Relaxed surfaces of TaNb4Se2S2 (C2/m)

Miller indices refer to the conventional cell with roughly a = 13.5 Å, b = 3.3 Å, c = 9.3 Å, beta = 132.9°. A slab's termination, or an adsorbate's site, needn't be the most stable one. Unless it was free, the lattice is the bulk crystal's, which may come from another functional.

A (001) slab with Nb2S2Se2Ta beyond the crystal's formula (Nb6S4Se4Ta2), relaxed in LDA:
16
Lattice="3.3169 0 0 -1.6584 6.7622 0 0 0 26.6189" pbc="T T F"
Se 0 5.08 7.65
S 1.658 1.792 8.59
Nb 1.658 4.146 9.374
Ta 0 6.449 9.82
Nb 0 1.918 10.419
S 0 4.208 11.254
Nb 1.658 5.885 12.051
Se 1.658 1.165 12.306
Se 1.658 4.628 14.313
Nb 0 6.67 14.568
S 0 1.584 15.365
Nb 0 3.874 16.2
Ta 1.658 6.105 16.799
Nb 1.658 1.647 17.245
S 1.658 4.001 18.029
Se 0 0.713 18.969

A (001) slab with Nb2S2Se2Ta beyond the crystal's formula (Nb14S8Se8Ta4), relaxed in LDA:
34
Lattice="6.6337 0 0 -1.6584 6.7622 0 0 0 26.6189" pbc="T T F"
Se 0.018 5.023 7.568
Se 3.271 5.045 7.586
Nb -0.007 0.193 7.876
S 1.65 1.883 8.485
S 4.979 1.89 8.52
Nb 1.665 4.186 9.404
Nb 4.956 4.205 9.366
Ta 0.023 6.45 9.845
Ta 3.298 6.458 9.871
Nb 0.019 1.91 10.369
Nb 3.294 1.902 10.377
S -0.014 4.197 11.264
S 3.326 4.191 11.273
Nb 1.633 5.886 12.066
Nb 4.994 5.885 12.073
Se 1.65 1.188 12.305
Se 4.981 1.176 12.277
Se 1.667 4.605 14.314
Se 4.97 4.617 14.342
Nb 3.298 6.67 14.546
Nb 0.025 6.669 14.553
S -0.009 1.602 15.346
S 3.331 1.595 15.354
Nb 0.023 3.891 16.242
Nb 3.298 3.882 16.25
Ta 4.994 6.097 16.748
Ta 1.635 6.104 16.774
Nb 1.652 1.607 17.215
Nb 4.994 1.588 17.253
S 1.666 3.91 18.134
S 4.971 3.903 18.099
Nb 3.323 5.6 18.743
Se 0.046 0.748 19.033
Se 3.299 0.77 19.051

A (001) slab with Nb8S4Se2 beyond the crystal's formula (Nb16S8Se6Ta2), relaxed in LDA:
32
Lattice="6.6337 0 0 -1.6584 6.7622 0 0 0 26.6189" pbc="T T F"
Se 3.407 5.054 7.561
Nb 3.309 0.129 7.89
S 1.658 1.866 8.514
S 4.95 1.866 8.466
Nb 1.692 4.234 9.416
Nb 4.926 4.165 9.476
Nb -0.01 6.414 9.848
Ta 3.341 6.444 9.849
Nb -0.034 1.916 10.337
Nb 3.333 1.891 10.361
S 0.015 4.188 11.241
S 3.293 4.17 11.288
Nb 1.651 5.905 12.086
Nb 4.991 5.902 12.076
Se 1.663 1.182 12.289
Se 4.977 1.182 12.289
Se 1.657 4.611 14.33
Se 4.971 4.611 14.33
Nb 3.324 6.65 14.533
Nb -0.016 6.652 14.543
S 3.341 1.623 15.33
S -0.015 1.605 15.378
Nb 0.034 3.876 16.282
Nb 3.301 3.902 16.258
Ta 1.634 6.111 16.77
Nb 4.985 6.141 16.771
Nb 1.708 1.628 17.143
Nb 4.941 1.558 17.203
S 4.976 3.927 18.105
S 1.684 3.927 18.153
Nb 3.325 5.664 18.728
Se 3.227 0.739 19.058
